Relaxed structures: amorphous Ta75Nb15Al10 oxide

A learned potential made each cell by melting and quenching, and DFT then relaxed it at 0 K.

A cell of the glass, with its volume free (Al3Nb4O72Ta23), relaxed in r2SCAN+rVV10:
102
Lattice="11.1678 0 0 0 11.1678 0 0 0 11.1678" pbc="T T T"
O 3.752 3.098 0.022
O 9.693 3.902 0.044
O 0.807 2.794 0.102
O 7.861 5.614 0.234
Ta 9.357 6.809 0.227
Al 7.825 3.756 0.3
O 10.31 0.92 0.438
O 5.513 1.234 0.372
Ta 9.259 10.3 0.448
O 1.591 11.081 0.365
O 8.578 8.457 0.724
Nb 5.892 6.024 0.921
O 6.043 4.09 1.013
O 3.598 9.256 0.957
O 4.12 6.573 1.344
Ta 10.4 2.665 1.392
Ta 4.606 2.525 1.601
O 8.412 2.717 1.615
O 10.503 9.753 1.945
O 3.509 1.003 1.999
O 10.356 6.863 1.956
Ta 2.323 10.734 2.058
O 0.414 4.003 2.193
O 6.614 6.623 2.419
O 8.418 11.164 2.486
O 3.362 3.718 2.595
Ta 3.636 7.909 2.595
O 1.832 8.759 2.656
O 5.355 8.779 2.697
O 6.097 2.009 2.835
O 2.249 6.394 2.892
O 1.058 0.407 3.086
Ta 7.881 1.706 3.321
O 10.106 2.023 3.253
Ta 0.435 7.259 3.252
Ta 1.785 4.472 3.405
Ta 9.598 9.84 3.589
O 8.045 8.81 3.814
O 3.466 10.284 3.863
O 8.061 3.658 3.991
Ta 6.361 8.069 4.18
O 0.364 5.724 4.266
O 1.274 2.956 4.443
O 5.394 4.573 4.438
O 4.308 7.331 4.361
O 10.755 8.489 4.373
Nb 0.299 1.382 4.674
O 3.826 1.909 4.763
O 10.13 11.09 4.827
O 7.005 6.524 5.031
O 7.617 1.164 5.075
O 2.935 4.874 5.107
Nb 7.165 4.598 5.229
Ta 3.535 0.08 5.424
Ta 4.286 3.493 5.603
O 6.032 9.252 5.625
O 1.754 0.537 5.689
Al 3.592 6.41 5.688
O 5.272 0.524 6.257
O 10.695 2.066 6.282
O 6.155 3.174 6.324
O 8.61 5.048 6.415
O 2.397 7.366 6.461
Al 6.833 1.48 6.659
O 4.815 5.926 6.86
O 3.665 9.912 6.985
O 9.516 7.919 7.131
O 0.776 9.623 7.056
O 3.541 3.398 7.308
Ta 5.615 9.959 7.41
O 9.327 10.704 7.5
O 8.248 2.119 7.606
Ta 9.908 1.384 7.799
Ta 9.019 6.229 7.851
Ta 2.112 8.522 7.903
O 6.811 0.162 8.039
O 6.089 8.254 8.009
Ta 10.437 9.292 8.183
O 10.384 5.085 8.439
O 7.244 5.865 8.488
Ta 5.435 6.432 8.575
O 0.117 0.135 8.803
O 0.63 7.891 8.813
O 3.701 7.528 8.925
O 5.071 2.023 8.971
O 10.758 2.491 9.15
O 2.406 1.704 9.318
Ta 3.655 3.274 9.272
O 1.939 4.396 9.399
O 4.784 4.89 9.479
O 2.618 9.61 9.53
O 5.198 10.24 9.544
O 9.193 7.221 9.585
Nb 0.187 4.393 9.94
Ta 6.454 1.1 9.964
O 10.122 9.637 10.124
Ta 0.909 1.128 10.202
O 7.445 2.634 10.181
Ta 4.157 8.913 10.308
O 5.614 7.349 10.558
O 7.773 11.018 10.75
O 11.115 6.005 10.851

A cell of the glass, with its volume free (Al3Nb5O72Ta22), relaxed in r2SCAN+rVV10:
102
Lattice="11.2294 0 0 0 11.2294 0 0 0 11.2294" pbc="T T T"
Ta 4.126 6.25 0.017
O 8.746 2.306 0.223
O 6.156 6.361 0.27
O 8.973 9.515 0.272
O 10.778 0.664 0.356
Ta 3.258 9.743 0.36
Ta 6.499 2.291 0.462
Ta 0.668 5.767 0.481
O 2.008 0.132 0.657
Nb 9.023 0.301 0.677
O 8.661 6.683 0.706
O 11.107 7.39 0.668
O 7.017 0.564 0.788
O 3.809 8.006 0.863
O 10.972 3.963 0.991
Nb 3.377 1.522 1.114
O 6.991 3.976 1.225
O 4.285 10.965 1.336
O 4.325 5.19 1.533
Ta 9.505 8.171 1.612
O 2.699 3.119 1.925
O 5.159 2.196 2.013
O 1.343 5.497 2.21
Ta 6.182 5.369 2.307
O 10.778 9.589 2.308
O 8.821 0.762 2.598
O 8.142 8.584 2.847
O 7.746 6.004 3.144
Ta 1.122 3.87 3.246
O 3.199 1.18 3.306
O 0.608 2.056 3.354
O 5.255 6.793 3.373
O 10.269 7.366 3.352
Ta 4.173 2.911 3.644
O 5.669 4.128 3.628
Ta 11.098 9.107 4.115
Al 1.688 0.972 4.211
O 1.393 10.478 4.25
Nb 8.625 0.966 4.443
O 2.648 3.891 4.361
O 11.043 4.488 4.422
Ta 8.488 7.291 4.394
O 1.314 8.141 4.743
O 9.985 10.867 4.92
O 9.043 2.622 4.984
O 6.943 0.458 5.119
O 3.785 8.368 5.146
Nb 5.189 7.157 5.176
O 4.701 2.153 5.252
O 6.923 7.915 5.278
O 8.772 5.81 5.494
O 9.719 8.548 5.497
Ta 2.474 9.568 5.745
O 3.724 10.956 5.693
O 1.541 1.214 5.972
O 4.855 5.54 6.05
Ta 9.962 4.408 6.063
Ta 5.35 0.766 6.434
O 0.671 9.704 6.755
O 11 3.042 6.93
Ta 9.944 10.107 6.857
O 10.998 5.549 7.083
O 6.682 1.951 7.196
O 10.234 0.632 7.326
O 5.148 7.568 7.295
O 5.576 10.277 7.319
O 8.529 3.971 7.373
O 8.207 9.85 7.543
Ta 0.732 1.637 7.569
O 2.896 9.214 7.73
O 4.927 3.795 7.839
O 2.635 5.659 7.906
Nb 4.454 5.771 8.032
O 4.333 1.336 8.074
O 2.135 2.876 8.24
Ta 6.901 3.557 8.154
Al 0.888 5.738 8.398
Ta 4.932 9.033 8.549
O 0.865 7.449 8.703
O 6.536 5.496 8.815
Ta 1.145 9.24 8.799
O 10.373 9.499 8.761
O 1.215 0.151 8.963
Ta 3.731 2.749 9.187
O 8.572 7.54 9.433
Ta 8.389 9.555 9.435
O 4.426 7.231 9.506
O 11.094 2.213 9.603
O 6.533 9.137 9.588
O 6.817 2.761 9.814
O 4.113 4.658 9.934
O 0.178 4.955 9.896
O 8.529 0.11 9.954
O 8.773 4.618 10.042
O 4.079 10.055 9.969
Ta 7.73 6.176 10.324
Al 0.989 0.959 10.559
Ta 10.114 3.405 10.646
O 1.622 9.226 10.595
O 2.375 2.155 10.654
O 4.707 2.002 10.864
O 2.244 6.215 10.894

A cell of the glass, with its volume free (Al3Nb4O72Ta23), relaxed in r2SCAN+rVV10:
102
Lattice="11.366 0 0 0 11.366 0 0 0 11.366" pbc="T T T"
Ta 7.404 0.147 0.118
Al 1.751 10.79 0.104
Ta 4.682 9.885 0.225
O 0.563 9.538 0.331
Ta 3.118 3.211 0.544
Ta 6.852 5.748 0.458
O 1.82 6.7 0.503
O 9.851 2.578 0.66
O 4.403 8.022 0.846
O 9.121 0.062 0.977
O 3.555 4.911 1.003
O 0.806 0.629 1.144
Ta 0.488 7.877 1.083
O 8.573 5.691 1.251
O 3.272 10.799 1.299
O 6.406 10.034 1.393
O 6.866 1.58 1.49
O 1.376 3.461 1.498
Ta 10.533 1.068 1.825
O 3.692 2.045 1.845
O 5.923 5.799 2.077
O 10.77 7.471 2.6
O 1.788 8.451 2.557
Al 3.558 0.526 2.72
O 10.442 4.824 2.708
O 8.041 7.887 2.807
Ta 9.147 6.218 3.019
Ta 0.673 4.016 3.093
Ta 6.848 9.231 3.149
Ta 6.414 1.855 3.258
O 10.864 2.388 3.295
O 10.207 0.067 3.42
O 5.175 0.447 3.446
O 1.49 5.722 3.413
O 5 8.74 3.371
O 5.689 3.524 3.664
Al 6.052 5.265 3.803
O 7.786 5.33 3.906
O 2.379 0.684 3.988
O 8.084 1.81 4.074
Nb 1.339 7.505 4.054
O 7.814 10.51 4.053
O 1.63 3.39 4.714
Ta 9.834 1.274 4.888
O 9.904 6.339 4.875
O 2.934 7.773 4.966
O 0.17 8.551 5.136
O 5.325 6.313 5.161
O 6.661 8.717 5.215
Ta 4.666 8.491 5.264
Ta 1.962 1.749 5.469
O 0.223 1.072 5.648
O 4.32 10.245 5.738
O 9.58 3.054 5.861
O 3.882 1.717 6.013
O 6.553 0.287 6.102
O 0.96 6.308 6.141
Ta 7.814 10.097 6.102
O 9.177 0.096 6.187
Ta 10.489 7.43 6.27
O 9.142 8.714 6.325
O 6.942 4.79 6.378
Ta 4.902 0.466 6.903
Nb 8.627 4.265 6.896
Nb 5.439 5.933 7.166
O 4.73 8.014 7.224
O 3.495 5.704 7.305
O 1.748 2.01 7.497
O 9.701 5.724 7.462
O 2.212 8.507 7.652
Ta 1.857 6.586 7.762
O 7.12 9.62 7.813
O 11.313 7.664 8.066
O 3.925 10.8 8.194
O 5.63 1.575 8.337
O 6.578 6.825 8.317
O 8.109 3.374 8.44
O 5.443 4.321 8.357
Ta 3.683 9.009 8.697
O 0.851 5.57 9.027
O 8.99 7.701 9.104
Ta 1.049 1.944 9.2
O 10.556 2.298 9.328
Ta 10.462 6.449 9.398
Ta 7.312 8.432 9.387
Nb 6.034 3.009 9.469
O 3.162 7.158 9.542
O 5.316 8.931 9.88
O 1.409 0.337 9.955
O 9.706 4.834 10.072
O 7.73 1.613 10.262
O 2.011 3.084 10.3
Ta 9.119 3.081 10.391
O 7.802 10.038 10.37
O 3.024 9.755 10.47
O 4.655 2.885 10.703
O 5.228 5.717 10.679
O 5.488 0.073 10.917
O 7.294 4.025 10.852
O 10.693 7.16 11.093
O 7.177 7.44 11.085
Ta 3.676 6.59 11.304

A cell of the glass, with its volume free (Al3Nb5O72Ta22), relaxed in r2SCAN+rVV10:
102
Lattice="11.1054 0 0 0 11.1054 0 0 0 11.1054" pbc="T T T"
Ta 8.59 5.94 0.206
Ta 9.051 0.533 0.262
Ta 0.964 7.16 0.32
Ta 6.033 9.477 0.324
O 3.976 1.988 0.404
O 9.71 4.514 0.471
O 4.287 4.907 0.704
O 0.938 9.312 0.665
O 10.112 7.325 0.872
O 4.816 10.718 1.028
O 1.07 5.277 1.143
O 0.911 2.746 1.383
O 9.471 10.204 1.417
O 7.982 1.476 1.522
O 2.145 0.032 2.018
Ta 3.723 0.957 1.951
O 8.098 6.503 2.012
O 1.721 7.593 2.104
Ta 8.906 8.44 2.086
O 6.993 9.433 2.062
O 5.813 2.91 2.349
Ta 4.615 4.366 2.4
Nb 1.503 4.038 2.521
Ta 0.937 9.67 2.636
O 3.161 2.947 2.751
O 5.774 5.623 3.13
O 4.747 8.178 3.092
O 10.41 8.578 3.144
Ta 7.555 2.384 3.152
O 3.01 5.462 3.15
O 4.56 0.599 3.54
O 0.042 11.076 3.52
O 7.81 4.175 3.634
Ta 3.11 7.479 3.555
Al 6.239 8.968 3.635
O 9.416 2.004 3.656
O 0.13 4.019 3.751
O 7.789 8.044 3.822
O 2.176 9.165 3.929
Ta 7.492 6.044 4.018
O 6.861 1.429 4.527
Ta 10.675 1.31 4.796
O 1.412 1.781 4.908
O 9.245 5.83 4.851
O 5.861 9.925 5.016
O 0.903 6.274 5.178
Nb 5.225 0.546 5.38
O 4.469 2.644 5.395
Ta 10.757 4.903 5.443
O 3.289 7.267 5.367
O 6.473 6.464 5.523
O 10.006 0.025 5.985
O 1.753 4.158 6.05
O 3.51 0.456 6.127
Nb 2.822 2.349 6.086
O 10.271 3.002 6.121
O 4.161 5.197 6.342
Ta 2.384 5.963 6.539
O 6.211 0.788 7.051
Ta 5.497 6.183 7.221
O 10.396 5.322 7.341
O 6.427 4.498 7.446
O 1.236 7.226 7.524
O 2.622 2.232 7.941
Al 9.847 3.144 7.893
O 6.983 7.387 7.904
Ta 9.888 10.762 7.883
O 4.206 7.448 7.958
O 9.666 8.474 7.996
O 0.66 10.403 8.043
O 7.991 10.23 8.143
O 9.487 1.413 8.169
O 2.587 5.212 8.361
Ta 10.788 6.865 8.483
Ta 6.381 0.321 8.826
O 8.49 3.885 8.754
O 0.082 3.302 8.996
Ta 7.917 8.417 9.022
O 4.539 0.523 9.242
Nb 6.698 3.933 9.214
O 5.26 5.652 9.257
O 4.596 3.34 9.402
O 6.062 9.44 9.37
O 6.839 2.025 9.483
O 8.943 6.684 9.54
Al 3.844 8.018 9.612
O 2.819 9.42 9.588
Ta 3.263 1.857 9.726
O 0.419 8.165 9.801
Nb 3.551 4.977 9.901
Ta 1.141 10.115 9.874
O 10.101 10.57 9.948
O 0.251 5.754 10.021
O 1.754 0.767 10.27
O 2.227 3.581 10.409
O 2.713 6.826 10.505
O 7.382 10.955 10.654
Ta 0.195 3.636 10.784
O 7.089 4.912 10.883
O 10.158 2.002 11.015
O 7.734 8.221 11.035
O 4.866 8.108 11.09

A cell of the glass, with its volume free (Al3Nb4O72Ta23), relaxed in r2SCAN+rVV10:
102
Lattice="11.1315 0 0 0 11.1315 0 0 0 11.1315" pbc="T T T"
Ta 6.338 0.693 0.107
O 10.147 1.496 0.324
O 9.52 3.915 0.326
O 2.016 10.268 0.338
Ta 2.689 5.015 0.371
O 0.508 5.295 0.459
Nb 0.19 11.03 0.487
O 4.233 0.419 0.637
Ta 0.15 3.159 0.688
O 5.44 8.351 0.885
O 1.35 1.435 1.218
O 3.193 6.589 1.166
O 6.972 2.144 1.271
Ta 7.785 3.824 1.399
O 6.761 10.574 1.568
O 8.925 5.848 1.66
O 2.557 3.962 1.891
Ta 2.912 0.567 2.012
O 10.839 10.277 2.044
O 6.406 4.73 2.348
O 0.131 3.424 2.469
Ta 5.886 9.203 2.533
O 1.814 8.455 2.633
O 7.414 8.037 2.717
Al 2.976 7.205 2.785
O 4.298 10.38 2.937
O 8.732 3.509 3.025
Nb 8.769 6.824 3.27
O 3.404 1.715 3.354
O 10.01 8.237 3.411
O 1.912 10.832 3.485
Al 2.489 4.236 3.643
O 4.549 7.637 3.551
Ta 0.484 9.262 3.668
O 2.177 5.997 3.773
O 4.185 4.323 4.063
O 10.38 5.647 4.076
Ta 10.281 3.528 4.199
Ta 5.958 4.778 4.249
O 10.34 1.638 4.328
O 7.661 5.94 4.443
O 6.165 9.374 4.542
Ta 3.501 0.109 4.782
O 1.09 3.989 4.785
O 0.889 7.901 5.056
O 6.458 3.327 5.202
O 0.061 10.372 5.17
O 5.071 0.962 5.343
Ta 0.784 6.077 5.312
Ta 5.036 8.182 5.389
O 3.634 9.446 5.481
O 5.458 6.153 5.626
O 8.691 10.08 5.658
Ta 9.947 0.502 5.823
O 8.219 1.489 5.831
O 9.533 3.769 5.929
O 2.424 0.648 6.159
Ta 6.498 1.689 6.41
O 2.245 5.899 6.664
O 10.562 6.049 6.69
O 6.714 8.127 6.75
O 0.053 1.44 6.933
O 4.342 7.598 7.256
Ta 7.864 9.638 7.272
O 6.587 11.047 7.254
O 7.725 5.35 7.494
Ta 6.163 6.281 7.525
Ta 9.705 4.635 7.644
O 9.548 8.519 7.73
O 9.244 0.057 7.855
Ta 1.634 0.926 7.918
O 6.273 2.75 7.927
O 0.846 10.22 8.144
O 2.582 2.554 8.155
O 0.251 4.104 8.207
O 4.95 5.016 8.237
Nb 2.794 6.899 8.174
O 1.152 7.68 8.184
O 9.14 2.84 8.628
O 3.163 0.008 8.934
Al 1.774 3.865 8.911
Ta 10.924 8.861 8.866
O 7.671 9.34 9.218
Ta 9.572 1.216 9.326
O 6.167 7.067 9.316
O 2.445 5.47 9.424
O 9.485 5.632 9.381
O 0.411 1.276 9.488
Ta 5.648 3.696 9.583
O 3.329 8.345 9.631
O 7.913 0.749 10.237
O 5.368 1.939 10.167
O 5.587 10.174 10.238
O 10.3 10.23 10.229
Ta 3.637 10.051 10.292
O 10.938 7.696 10.498
Nb 6.804 8.324 10.49
O 1.658 3.373 10.605
O 7.044 4.265 10.641
O 4.306 4.323 10.794
Ta 9.939 6.204 11.041
O 8.32 7.517 11.108

A cell of the glass, with its volume free (Al3Nb5O72Ta22), relaxed in r2SCAN+rVV10:
102
Lattice="11.2896 0 0 0 11.2896 0 0 0 11.2896" pbc="T T T"
Ta 3.074 0.743 0.11
O 3.827 2.575 0.113
Ta 8.544 4.066 0.061
O 5.047 5.018 0.436
O 2.306 10.304 0.46
O 9.914 2.963 0.624
Ta 0.59 2.857 0.886
O 7.038 3.282 0.863
O 8.596 5.671 1.104
Nb 10.464 7.579 1.106
O 0.322 8.948 1.21
O 4.445 0.298 1.319
Nb 2.437 8.678 1.432
O 2.107 1.657 1.752
O 4.139 9.108 1.833
O 1.148 4.11 2.105
Nb 4.798 5.539 2.181
O 3.069 6.303 2.168
O 6.061 6.955 2.251
O 0.076 6.58 2.407
O 8.872 7.991 2.444
O 11.106 1.68 2.539
O 6.656 9.963 2.626
Al 1.497 5.656 2.822
Ta 7.809 6.259 2.828
O 6.669 4.675 2.94
O 4.341 3.784 2.991
Ta 4.875 10.752 2.98
O 8.171 1.965 3.184
O 2.047 8.482 3.365
O 9.324 10.69 3.402
O 2.867 11.032 3.524
O 5.671 1.03 3.622
Ta 1.603 1.127 3.561
Ta 8.057 9.366 3.619
Nb 6.597 2.852 3.786
O 9.079 5.369 3.877
Ta 9.822 1.22 3.972
O 2.1 5.194 4.406
O 4.639 9.457 4.428
O 7.559 7.442 4.456
O 2.407 2.405 4.638
O 0.226 0.431 4.652
O 10.374 3.009 4.75
Ta 3.48 4.015 4.747
O 4.837 5.574 4.785
Ta 2.895 8.943 5.012
O 7.625 3.6 5.08
O 5.233 2.855 5.307
Ta 9.476 4.432 5.488
O 7.704 9.664 5.486
O 8.898 1.123 5.701
O 10.918 5.561 5.91
O 3.746 7.566 5.991
O 1.348 8.018 5.994
O 9.79 8.052 6.249
O 2.694 10.396 6.215
Ta 7.904 7.951 6.352
Ta 4.768 6.135 6.633
O 3.722 4.311 6.678
O 8.453 5.961 6.743
Ta 0.098 7.134 6.962
O 6.194 7.35 6.987
O 3.859 1.5 7.338
Ta 5.137 2.855 7.283
O 8.939 3.483 7.261
O 10.202 11.032 7.301
O 6.213 4.687 7.353
Ta 8.935 1.43 7.549
O 6.746 1.835 7.719
O 5.284 10.649 7.786
Ta 3.274 11.007 7.913
Ta 7.912 4.892 8.293
O 8.133 8.731 8.3
O 0.611 5.948 8.353
O 3.868 6.307 8.407
O 11.057 8.443 8.426
O 1.602 0.245 8.51
Nb 9.874 9.847 8.62
O 8.161 0.07 8.707
O 10.354 1.893 8.698
O 3.281 9.158 8.757
O 4.774 3.449 9.081
Ta 6.236 0.164 9.181
O 7.465 6.423 9.305
Al 0.273 0.855 9.449
O 9.515 4.764 9.677
Ta 3.741 7.648 9.68
O 4.051 0.276 9.807
O 7.266 3.805 9.797
Al 11.248 5.308 9.831
Ta 7.316 8.194 10.019
O 10.588 10.764 10.024
O 6.637 9.987 10.254
O 5.438 7.733 10.421
O 6.205 1.501 10.503
O 0.751 4.042 10.728
O 1.193 1.452 10.827
Ta 5.45 3.24 10.824
O 11.025 6.648 10.938
O 2.587 7.504 11.15
O 8.772 8.274 11.097
